Relaxed structures from a DFT study of C at the coincidence interface of Rh(111) with TiN(001)

They can include metastable forms and reference structures, such as a clean host or a free molecule. Learned potentials proposed many of the starting structures, and made any amorphous part.

A periodic cell (CN44Rh96Ti44), relaxed in r2SCAN with the first 38 atoms held:
185
Lattice="-2.6874 9.3093 0 -10.7495 0 0 0.4083 1.3822 21.9983" pbc="T T T"
N -6.881 10.196 18.382
Ti -6.222 1.343 18.542
N -8.317 1.757 18.542
N -1.761 2.547 18.546
Ti -3.831 2.932 18.534
N -5.904 3.469 18.491
Ti -7.936 3.831 18.547
N -10.029 4.297 18.529
N -3.457 5.067 18.523
Ti -5.543 5.539 18.524
N -7.606 6.022 18.494
N -11.761 6.814 18.474
N -5.158 7.612 18.507
Ti -7.256 8.15 18.543
N -9.307 8.539 18.509
Ti -4.852 9.744 18.547
Ti -10.439 2.173 18.62
Ti -1.404 4.754 18.635
Ti -9.648 6.369 18.592
Ti -3.11 7.27 18.577
Ti -11.348 8.917 18.623
N -2.752 9.334 18.558
Rh -2.211 2.111 20.636
Rh -3.568 4.478 20.612
Rh -7.611 6.613 20.608
Rh -4.902 6.829 20.635
Rh -8.946 8.991 20.632
Rh -7.676 2.021 20.659
Rh -6.253 4.283 20.658
Rh -3.489 9.085 20.696
Rh -4.891 2.052 20.825
Rh -9.053 4.38 20.77
Rh -6.227 9.084 20.819
Rh -2.175 6.724 20.885
Rh -10.283 2.064 21.022
Rh -0.878 4.394 21.004
Rh -10.323 6.718 20.964
Rh -11.631 9.037 21.001
Rh -6.685 4.535 0.894
Rh -8.043 6.858 0.935
Rh -9.399 9.188 0.947
Rh -8.046 2.218 0.953
Rh -5.341 2.232 0.954
Rh -2.683 2.235 1.016
Rh -9.361 4.554 1.035
Rh -4.014 4.584 0.954
Rh -5.337 6.905 0.97
Rh -6.685 9.221 0.981
Rh -4.015 9.204 1.046
Rh -10.697 2.227 1.145
Rh -1.299 4.548 1.146
Rh -10.695 6.897 1.11
Rh -2.656 6.872 1.096
Rh -12.037 9.222 1.134
Rh -5.358 3.777 3.126
Rh -6.693 6.093 3.139
Rh -1.327 1.45 3.22
Rh -6.686 1.456 3.163
Rh -4.024 1.451 3.16
Rh -8.011 3.776 3.177
Rh -2.687 3.778 3.207
Rh -9.347 6.1 3.222
Rh -4.03 6.103 3.187
Rh -8.035 8.427 3.163
Rh -5.367 8.43 3.175
Rh -2.659 8.43 3.232
Rh -9.34 1.46 3.265
Rh -10.69 3.781 3.263
Rh -12.048 6.106 3.255
Rh -10.695 8.442 3.251
Rh -2.673 0.67 5.348
Rh -10.714 0.682 5.386
Rh -5.363 0.674 5.381
Rh -9.354 3.009 5.446
Rh -6.702 2.993 5.41
Rh -4.029 3.003 5.35
Rh -1.312 3.001 5.369
Rh -10.693 5.336 5.44
Rh -8.036 5.321 5.425
Rh -5.374 5.326 5.352
Rh -2.656 5.326 5.36
Rh -4.007 7.647 5.352
Rh -12.048 7.676 5.419
Rh -9.364 7.656 5.407
Rh -6.715 7.662 5.367
Rh -8.025 0.676 5.458
Rh -2.663 2.227 7.494
Rh -1.318 4.541 7.533
Rh -4.008 4.563 7.485
Rh -5.359 6.893 7.497
Rh -2.668 6.873 7.519
Rh -6.681 9.228 7.535
Rh -4.007 9.198 7.503
Rh -10.731 2.233 7.55
Rh -5.345 2.232 7.574
Rh -6.694 4.538 7.595
Rh -10.77 6.871 7.628
Rh -8 6.851 7.632
Rh -12.099 9.235 7.604
Rh -8.008 2.244 7.735
Rh -9.355 4.532 7.697
Rh -9.367 9.285 7.667
C -9.401 7.699 8.856
Rh -1.314 1.435 9.733
Rh -3.964 1.451 9.703
Rh -5.289 3.772 9.729
Rh -2.663 3.753 9.707
Rh -4.025 6.09 9.685
Rh -5.328 8.412 9.679
Rh -9.448 1.446 9.789
Rh -10.804 3.752 9.758
Rh -6.6 6.049 9.804
Rh -1.436 6.045 9.79
Rh -2.707 8.408 9.751
Rh -6.64 1.469 10.106
Rh -8.067 3.771 10.106
Rh -9.447 6.089 10.134
Rh -7.909 8.372 10.083
Rh -10.836 8.475 10.088
Ti -1.741 2.622 11.987
Ti -3.431 5.078 11.964
Ti -5.111 7.575 12.019
Ti -4.133 0.851 12.114
Ti -8.373 1.747 12.123
Ti -5.874 3.417 12.108
Ti -7.603 5.957 12.123
Ti -11.809 6.837 12.09
Ti -2.745 9.443 12.086
N -6.272 1.321 12.207
N -7.972 3.848 12.222
Ti -10.091 4.237 12.164
N -9.682 6.355 12.231
N -7.243 8.087 12.187
Ti -9.332 8.533 12.248
N -11.39 8.921 12.212
N -10.43 2.178 12.331
N -3.808 2.996 12.316
N -1.383 4.692 12.347
N -5.508 5.518 12.302
N -3.087 7.225 12.315
N -4.788 9.776 12.296
Ti -6.271 1.335 14.306
N -8.344 1.737 14.287
Ti -10.431 2.165 14.349
N -1.742 2.579 14.325
Ti -3.796 3.002 14.296
N -5.894 3.427 14.276
Ti -7.975 3.854 14.323
N -10.058 4.275 14.304
Ti -1.391 4.715 14.32
N -3.449 5.115 14.321
Ti -5.515 5.539 14.299
N -7.607 5.966 14.273
Ti -9.694 6.372 14.313
N -11.765 6.815 14.289
Ti -3.093 7.238 14.301
N -5.16 7.654 14.276
Ti -7.227 8.072 14.299
N -9.322 8.506 14.285
Ti -11.415 8.923 14.329
N -2.721 9.352 14.296
Ti -4.779 9.765 14.297
N -6.87 10.196 14.256
N -6.268 1.326 16.422
Ti -8.347 1.735 16.422
N -3.818 3.003 16.441
Ti -5.899 3.448 16.392
N -7.975 3.859 16.439
Ti -10.051 4.275 16.442
N -5.527 5.543 16.439
Ti -7.611 5.999 16.4
N -9.683 6.399 16.441
Ti -11.762 6.816 16.443
Ti -5.159 7.634 16.41
N -7.238 8.087 16.421
Ti -9.321 8.525 16.379
Ti -2.721 9.352 16.439
N -4.794 9.765 16.445
Ti -6.867 10.186 16.363
N -10.417 2.157 16.489
Ti -1.741 2.58 16.453
N -1.376 4.689 16.485
Ti -3.443 5.105 16.453
N -3.086 7.228 16.463
N -11.398 8.938 16.46

A periodic cell (CN44Rh96Ti44), relaxed in r2SCAN with the first 38 atoms held:
185
Lattice="-2.6874 9.3093 0 -10.7495 0 0 0.4083 1.3822 21.9983" pbc="T T T"
N -6.881 10.196 18.382
Ti -6.222 1.343 18.542
N -8.317 1.757 18.542
N -1.761 2.547 18.546
Ti -3.831 2.932 18.534
N -5.904 3.469 18.491
Ti -7.936 3.831 18.547
N -10.029 4.297 18.529
N -3.457 5.067 18.523
Ti -5.543 5.539 18.524
N -7.606 6.022 18.494
N -11.761 6.814 18.474
N -5.158 7.612 18.507
Ti -7.256 8.15 18.543
N -9.307 8.539 18.509
Ti -4.852 9.744 18.547
Ti -10.439 2.173 18.62
Ti -1.404 4.754 18.635
Ti -9.648 6.369 18.592
Ti -3.11 7.27 18.577
Ti -11.348 8.917 18.623
N -2.752 9.334 18.558
Rh -2.211 2.111 20.636
Rh -3.568 4.478 20.612
Rh -7.611 6.613 20.608
Rh -4.902 6.829 20.635
Rh -8.946 8.991 20.632
Rh -7.676 2.021 20.659
Rh -6.253 4.283 20.658
Rh -3.489 9.085 20.696
Rh -4.891 2.052 20.825
Rh -9.053 4.38 20.77
Rh -6.227 9.084 20.819
Rh -2.175 6.724 20.885
Rh -10.283 2.064 21.022
Rh -0.878 4.394 21.004
Rh -10.323 6.718 20.964
Rh -11.631 9.037 21.001
Rh -6.692 4.539 0.895
Rh -8.05 6.863 0.936
Rh -9.406 9.19 0.949
Rh -8.053 2.223 0.952
Rh -5.348 2.234 0.954
Rh -2.691 2.24 1.016
Rh -9.37 4.559 1.038
Rh -4.02 4.589 0.954
Rh -5.344 6.908 0.97
Rh -6.692 9.224 0.984
Rh -4.023 9.207 1.048
Rh -10.704 2.232 1.149
Rh -1.309 4.554 1.145
Rh -10.701 6.899 1.113
Rh -2.662 6.877 1.096
Rh -12.042 9.225 1.137
Rh -5.37 3.783 3.126
Rh -6.708 6.101 3.139
Rh -6.697 1.456 3.16
Rh -4.036 1.453 3.162
Rh -1.343 1.453 3.219
Rh -8.024 3.789 3.176
Rh -2.696 3.784 3.207
Rh -9.358 6.112 3.233
Rh -4.042 6.112 3.184
Rh -8.047 8.43 3.171
Rh -5.381 8.435 3.18
Rh -2.668 8.436 3.235
Rh -9.357 1.467 3.263
Rh -10.7 3.79 3.265
Rh -12.057 6.114 3.259
Rh -10.7 8.438 3.257
Rh -4.042 3.01 5.348
Rh -5.388 5.341 5.348
Rh -10.728 0.695 5.39
Rh -8.031 0.686 5.417
Rh -5.386 0.683 5.392
Rh -2.692 0.672 5.353
Rh -9.379 3.016 5.447
Rh -6.709 3.008 5.393
Rh -1.331 3.013 5.368
Rh -10.713 5.349 5.446
Rh -8.049 5.333 5.434
Rh -2.676 5.333 5.357
Rh -12.053 7.67 5.425
Rh -6.734 7.663 5.371
Rh -4.019 7.657 5.355
Rh -9.385 7.662 5.478
Rh -2.686 2.235 7.492
Rh -4.032 4.574 7.486
Rh -1.348 4.562 7.53
Rh -5.375 6.904 7.492
Rh -2.676 6.872 7.522
Rh -6.726 9.223 7.545
Rh -4.028 9.209 7.507
Rh -5.35 2.247 7.557
Rh -10.775 2.256 7.555
Rh -6.703 4.566 7.603
Rh -12.141 9.204 7.589
Rh -8.037 2.327 7.651
Rh -9.379 4.59 7.715
Rh -10.734 6.874 7.689
Rh -8.051 6.88 7.685
Rh -9.345 9.185 7.703
C -8.091 0.743 8.832
Rh -1.362 1.446 9.719
Rh -3.987 1.461 9.696
Rh -10.827 3.779 9.747
Rh -5.316 3.783 9.728
Rh -2.688 3.775 9.71
Rh -4.043 6.094 9.689
Rh -5.362 8.429 9.676
Rh -6.647 6.086 9.768
Rh -1.425 6.08 9.763
Rh -2.774 8.397 9.788
Rh -9.52 1.504 9.989
Rh -6.636 1.427 10.118
Rh -8.058 3.832 10.121
Rh -9.47 6.131 10.108
Rh -10.844 8.424 10.083
Rh -7.924 8.364 10.055
Ti -1.735 2.631 12.009
Ti -3.436 5.079 11.956
Ti -5.102 7.569 12.018
Ti -4.13 0.834 12.086
Ti -5.865 3.423 12.124
Ti -10.069 4.263 12.106
Ti -7.594 5.956 12.125
Ti -2.739 9.423 12.072
N -6.259 1.324 12.214
Ti -8.345 1.75 12.222
N -7.965 3.846 12.228
N -9.673 6.362 12.214
Ti -11.815 6.814 12.157
N -7.244 8.076 12.173
Ti -9.325 8.506 12.197
N -11.373 8.892 12.216
N -10.416 2.171 12.291
N -3.801 2.995 12.315
N -1.38 4.697 12.343
N -5.506 5.515 12.305
N -3.079 7.215 12.313
N -4.78 9.771 12.29
Ti -6.251 1.318 14.312
N -8.338 1.732 14.298
Ti -10.426 2.166 14.341
N -1.735 2.577 14.312
Ti -3.79 2.997 14.293
N -5.887 3.424 14.281
Ti -7.975 3.863 14.324
N -10.05 4.272 14.294
Ti -1.381 4.706 14.32
N -3.444 5.111 14.324
Ti -5.511 5.538 14.304
N -7.601 5.965 14.271
Ti -9.682 6.368 14.316
N -11.759 6.807 14.293
Ti -3.095 7.237 14.312
N -5.157 7.652 14.272
Ti -7.224 8.074 14.295
N -9.314 8.5 14.277
Ti -11.407 8.911 14.33
N -2.714 9.349 14.294
Ti -4.777 9.763 14.291
N -6.863 10.19 14.25
N -6.263 1.323 16.424
Ti -8.343 1.733 16.41
Ti -1.736 2.577 16.447
N -3.815 3.001 16.441
Ti -5.894 3.447 16.392
N -7.972 3.859 16.439
Ti -10.049 4.274 16.444
N -5.524 5.542 16.441
Ti -7.609 5.999 16.398
N -9.68 6.397 16.442
Ti -11.759 6.814 16.436
Ti -5.155 7.635 16.409
N -7.237 8.086 16.418
Ti -9.317 8.521 16.386
Ti -2.72 9.352 16.44
N -4.791 9.763 16.442
Ti -6.865 10.185 16.364
N -10.416 2.157 16.481
N -1.372 4.686 16.484
Ti -3.441 5.102 16.453
N -3.085 7.227 16.464
N -11.395 8.934 16.459

A periodic cell (CN44Rh96Ti44), relaxed in r2SCAN with the first 38 atoms held:
185
Lattice="-2.6874 9.3093 0 -10.7495 0 0 0.4083 1.3822 21.9983" pbc="T T T"
N -6.881 10.196 18.382
Ti -6.222 1.343 18.542
N -8.317 1.757 18.542
N -1.761 2.547 18.546
Ti -3.831 2.932 18.534
N -5.904 3.469 18.491
Ti -7.936 3.831 18.547
N -10.029 4.297 18.529
N -3.457 5.067 18.523
Ti -5.543 5.539 18.524
N -7.606 6.022 18.494
N -11.761 6.814 18.474
N -5.158 7.612 18.507
Ti -7.256 8.15 18.543
N -9.307 8.539 18.509
Ti -4.852 9.744 18.547
Ti -10.439 2.173 18.62
Ti -1.404 4.754 18.635
Ti -9.648 6.369 18.592
Ti -3.11 7.27 18.577
Ti -11.348 8.917 18.623
N -2.752 9.334 18.558
Rh -2.211 2.111 20.636
Rh -3.568 4.478 20.612
Rh -7.611 6.613 20.608
Rh -4.902 6.829 20.635
Rh -8.946 8.991 20.632
Rh -7.676 2.021 20.659
Rh -6.253 4.283 20.658
Rh -3.489 9.085 20.696
Rh -4.891 2.052 20.825
Rh -9.053 4.38 20.77
Rh -6.227 9.084 20.819
Rh -2.175 6.724 20.885
Rh -10.283 2.064 21.022
Rh -0.878 4.394 21.004
Rh -10.323 6.718 20.964
Rh -11.631 9.037 21.001
Rh -6.68 4.532 0.895
Rh -8.039 6.856 0.933
Rh -8.039 2.214 0.951
Rh -5.335 2.228 0.953
Rh -2.678 2.23 1.02
Rh -9.358 4.553 1.034
Rh -4.009 4.582 0.956
Rh -5.332 6.902 0.967
Rh -9.394 9.185 0.952
Rh -6.68 9.219 0.982
Rh -4.009 9.201 1.05
Rh -10.69 2.224 1.149
Rh -1.297 4.544 1.146
Rh -10.691 6.895 1.11
Rh -2.652 6.871 1.093
Rh -12.031 9.217 1.134
Rh -5.349 3.77 3.127
Rh -6.687 6.09 3.134
Rh -6.677 1.445 3.169
Rh -4.018 1.443 3.164
Rh -1.322 1.442 3.224
Rh -8.006 3.768 3.171
Rh -2.68 3.77 3.209
Rh -9.346 6.104 3.219
Rh -4.02 6.099 3.183
Rh -8.03 8.424 3.167
Rh -5.361 8.427 3.176
Rh -2.647 8.427 3.233
Rh -9.334 1.449 3.264
Rh -10.685 3.776 3.263
Rh -12.043 6.103 3.254
Rh -10.68 8.434 3.263
Rh -10.702 0.67 5.391
Rh -5.36 0.658 5.397
Rh -2.667 0.662 5.354
Rh -9.34 2.995 5.439
Rh -6.697 2.98 5.403
Rh -4.024 2.99 5.356
Rh -1.301 2.995 5.372
Rh -10.692 5.346 5.435
Rh -8.019 5.319 5.371
Rh -5.363 5.328 5.351
Rh -2.65 5.319 5.355
Rh -6.702 7.648 5.365
Rh -3.994 7.645 5.351
Rh -12.038 7.665 5.422
Rh -8.005 0.668 5.468
Rh -9.369 7.649 5.467
Rh -2.651 2.216 7.492
Rh -1.319 4.546 7.529
Rh -3.996 4.557 7.485
Rh -5.324 6.897 7.5
Rh -2.647 6.861 7.514
Rh -6.686 9.21 7.546
Rh -3.992 9.188 7.507
Rh -10.716 2.21 7.551
Rh -5.346 2.204 7.572
Rh -9.416 4.524 7.622
Rh -6.648 4.509 7.568
Rh -8.024 6.939 7.626
Rh -12.063 9.207 7.605
Rh -7.992 2.185 7.714
Rh -10.739 6.918 7.69
Rh -9.354 9.197 7.793
C -8.054 5.331 8.813
Rh -3.942 1.441 9.704
Rh -1.297 1.415 9.732
Rh -5.234 3.737 9.748
Rh -2.644 3.754 9.703
Rh -3.984 6.071 9.676
Rh -5.323 8.408 9.688
Rh -9.438 1.434 9.787
Rh -10.82 3.715 9.78
Rh -12.121 6.056 9.766
Rh -2.688 8.4 9.758
Rh -6.556 6.058 9.918
Rh -10.802 8.458 10.035
Rh -6.638 1.424 10.094
Rh -8.037 3.739 10.13
Rh -9.444 6.122 10.12
Rh -7.926 8.417 10.051
Ti -1.74 2.623 11.988
Ti -3.44 5.078 11.966
Ti -4.144 0.844 12.091
Ti -5.882 3.424 12.093
Ti -10.093 4.261 12.108
Ti -11.813 6.854 12.12
Ti -5.105 7.598 12.067
Ti -2.751 9.443 12.059
N -6.277 1.331 12.204
Ti -8.385 1.729 12.164
N -7.985 3.84 12.237
Ti -7.609 5.983 12.21
N -9.685 6.374 12.227
N -7.259 8.089 12.188
Ti -9.337 8.524 12.177
N -11.39 8.918 12.192
N -10.434 2.18 12.335
N -3.811 2.998 12.318
N -1.391 4.701 12.344
N -5.509 5.531 12.289
N -3.088 7.231 12.307
N -4.792 9.779 12.295
Ti -6.269 1.333 14.303
N -8.349 1.736 14.29
Ti -10.436 2.173 14.344
N -1.745 2.583 14.323
Ti -3.8 3.001 14.29
N -5.898 3.429 14.277
Ti -7.985 3.849 14.322
N -10.062 4.28 14.302
Ti -1.391 4.715 14.312
N -3.452 5.118 14.319
Ti -5.516 5.536 14.306
N -7.611 5.97 14.283
Ti -9.704 6.378 14.32
N -11.768 6.819 14.286
Ti -3.091 7.242 14.308
N -5.164 7.659 14.276
Ti -7.24 8.095 14.3
N -9.326 8.511 14.274
Ti -11.412 8.925 14.329
N -2.722 9.354 14.296
Ti -4.78 9.771 14.297
N -6.872 10.199 14.252
N -6.269 1.326 16.42
Ti -8.348 1.734 16.415
N -3.819 3.004 16.44
Ti -5.897 3.449 16.396
N -7.977 3.86 16.439
Ti -10.056 4.276 16.449
N -5.526 5.543 16.439
Ti -7.615 6.003 16.389
N -9.686 6.402 16.444
Ti -11.761 6.82 16.436
Ti -5.159 7.636 16.405
N -7.242 8.091 16.422
Ti -9.323 8.527 16.388
Ti -2.724 9.355 16.441
N -4.795 9.767 16.444
Ti -6.87 10.188 16.365
N -10.42 2.159 16.488
Ti -1.741 2.581 16.453
N -1.376 4.69 16.484
Ti -3.445 5.105 16.451
N -3.088 7.23 16.463
N -11.399 8.938 16.459

A periodic cell (CN44Rh96Ti44), relaxed in r2SCAN with the first 38 atoms held:
185
Lattice="-2.6874 9.3093 0 -10.7495 0 0 0.4083 1.3822 21.9983" pbc="T T T"
N -6.881 10.196 18.382
Ti -6.222 1.343 18.542
N -8.317 1.757 18.542
N -1.761 2.547 18.546
Ti -3.831 2.932 18.534
N -5.904 3.469 18.491
Ti -7.936 3.831 18.547
N -10.029 4.297 18.529
N -3.457 5.067 18.523
Ti -5.543 5.539 18.524
N -7.606 6.022 18.494
N -11.761 6.814 18.474
N -5.158 7.612 18.507
Ti -7.256 8.15 18.543
N -9.307 8.539 18.509
Ti -4.852 9.744 18.547
Ti -10.439 2.173 18.62
Ti -1.404 4.754 18.635
Ti -9.648 6.369 18.592
Ti -3.11 7.27 18.577
Ti -11.348 8.917 18.623
N -2.752 9.334 18.558
Rh -2.211 2.111 20.636
Rh -3.568 4.478 20.612
Rh -7.611 6.613 20.608
Rh -4.902 6.829 20.635
Rh -8.946 8.991 20.632
Rh -7.676 2.021 20.659
Rh -6.253 4.283 20.658
Rh -3.489 9.085 20.696
Rh -4.891 2.052 20.825
Rh -9.053 4.38 20.77
Rh -6.227 9.084 20.819
Rh -2.175 6.724 20.885
Rh -10.283 2.064 21.022
Rh -0.878 4.394 21.004
Rh -10.323 6.718 20.964
Rh -11.631 9.037 21.001
Rh -6.694 4.53 0.895
Rh -8.052 6.854 0.934
Rh -9.408 9.182 0.949
Rh -8.054 2.212 0.95
Rh -5.35 2.226 0.955
Rh -2.693 2.229 1.016
Rh -9.373 4.551 1.039
Rh -4.023 4.582 0.95
Rh -5.346 6.9 0.969
Rh -6.695 9.215 0.983
Rh -4.024 9.199 1.048
Rh -1.311 4.545 1.144
Rh -10.704 6.891 1.113
Rh -2.666 6.87 1.093
Rh -12.043 9.215 1.138
Rh -10.705 2.223 1.151
Rh -5.371 3.767 3.125
Rh -6.711 6.089 3.137
Rh -6.699 1.44 3.164
Rh -4.039 1.44 3.163
Rh -1.344 1.439 3.223
Rh -8.026 3.771 3.17
Rh -2.702 3.769 3.204
Rh -9.364 6.104 3.23
Rh -4.043 6.099 3.182
Rh -8.054 8.419 3.17
Rh -5.383 8.425 3.176
Rh -2.67 8.421 3.235
Rh -9.355 1.444 3.265
Rh -10.709 3.777 3.263
Rh -12.06 6.102 3.257
Rh -10.702 8.429 3.265
Rh -4.049 2.987 5.349
Rh -5.389 5.321 5.342
Rh -10.722 0.662 5.394
Rh -5.391 0.66 5.39
Rh -2.693 0.656 5.355
Rh -9.374 3 5.407
Rh -6.718 2.989 5.395
Rh -1.334 3 5.369
Rh -10.726 5.331 5.446
Rh -8.045 5.319 5.416
Rh -2.684 5.319 5.354
Rh -4.028 7.639 5.352
Rh -12.064 7.654 5.426
Rh -6.737 7.651 5.363
Rh -8.038 0.659 5.468
Rh -9.386 7.646 5.485
Rh -10.808 2.192 7.538
Rh -2.694 2.215 7.498
Rh -4.04 4.552 7.485
Rh -1.379 4.558 7.528
Rh -5.388 6.885 7.489
Rh -2.695 6.857 7.519
Rh -6.732 9.202 7.528
Rh -4.026 9.181 7.511
Rh -5.376 2.208 7.567
Rh -6.688 4.548 7.577
Rh -9.383 4.638 7.638
Rh -12.091 9.161 7.603
Rh -7.977 2.184 7.652
Rh -10.744 6.898 7.709
Rh -8.051 6.877 7.687
Rh -9.38 9.183 7.786
C -9.411 3.017 8.773
Rh -4.003 1.441 9.685
Rh -2.712 3.749 9.703
Rh -5.332 3.756 9.725
Rh -4.061 6.074 9.69
Rh -5.373 8.398 9.678
Rh -1.391 1.4 9.769
Rh -6.67 6.063 9.769
Rh -1.434 6.068 9.759
Rh -2.75 8.39 9.765
Rh -9.47 1.35 9.88
Rh -10.89 3.782 9.879
Rh -10.839 8.438 10.044
Rh -7.959 8.37 10.018
Rh -6.636 1.38 10.109
Rh -8.066 3.76 10.129
Rh -9.461 6.145 10.126
Ti -1.721 2.641 12.019
Ti -3.429 5.09 11.963
Ti -5.105 7.579 12
Ti -4.12 0.837 12.084
Ti -5.862 3.418 12.123
Ti -7.591 5.97 12.131
Ti -11.8 6.84 12.099
Ti -2.74 9.448 12.105
N -6.263 1.328 12.207
Ti -8.359 1.747 12.163
N -7.955 3.858 12.234
Ti -10.063 4.274 12.171
N -9.672 6.371 12.222
N -7.241 8.08 12.177
Ti -9.328 8.527 12.174
N -11.374 8.912 12.188
N -3.795 3.001 12.31
N -1.379 4.713 12.345
N -5.5 5.524 12.307
N -3.076 7.231 12.309
N -4.779 9.782 12.281
N -10.415 2.184 12.353
N -6.862 10.197 14.247
Ti -6.255 1.321 14.301
N -8.334 1.737 14.292
N -1.734 2.586 14.319
Ti -3.791 3.004 14.292
N -5.885 3.428 14.278
Ti -7.965 3.858 14.332
N -10.049 4.284 14.308
Ti -1.381 4.724 14.323
N -3.443 5.12 14.322
Ti -5.508 5.546 14.299
N -7.6 5.971 14.275
Ti -9.684 6.388 14.313
N -11.758 6.82 14.285
Ti -3.089 7.243 14.301
N -5.154 7.659 14.273
Ti -7.226 8.082 14.292
N -9.314 8.509 14.269
Ti -11.401 8.919 14.325
N -2.713 9.355 14.295
Ti -4.777 9.768 14.297
Ti -10.427 2.172 14.353
N -6.263 1.326 16.419
Ti -8.342 1.733 16.418
N -3.814 3.004 16.439
Ti -5.894 3.45 16.391
N -7.97 3.861 16.442
Ti -10.047 4.279 16.443
N -5.523 5.545 16.441
Ti -7.607 6.004 16.398
N -9.68 6.402 16.441
Ti -11.758 6.821 16.44
Ti -5.156 7.638 16.41
N -7.235 8.09 16.419
Ti -9.316 8.526 16.385
Ti -2.719 9.353 16.437
N -4.792 9.767 16.442
Ti -6.862 10.187 16.362
N -10.413 2.159 16.491
Ti -1.739 2.582 16.45
N -1.373 4.692 16.485
Ti -3.439 5.107 16.452
N -3.083 7.23 16.462
N -11.393 8.938 16.457
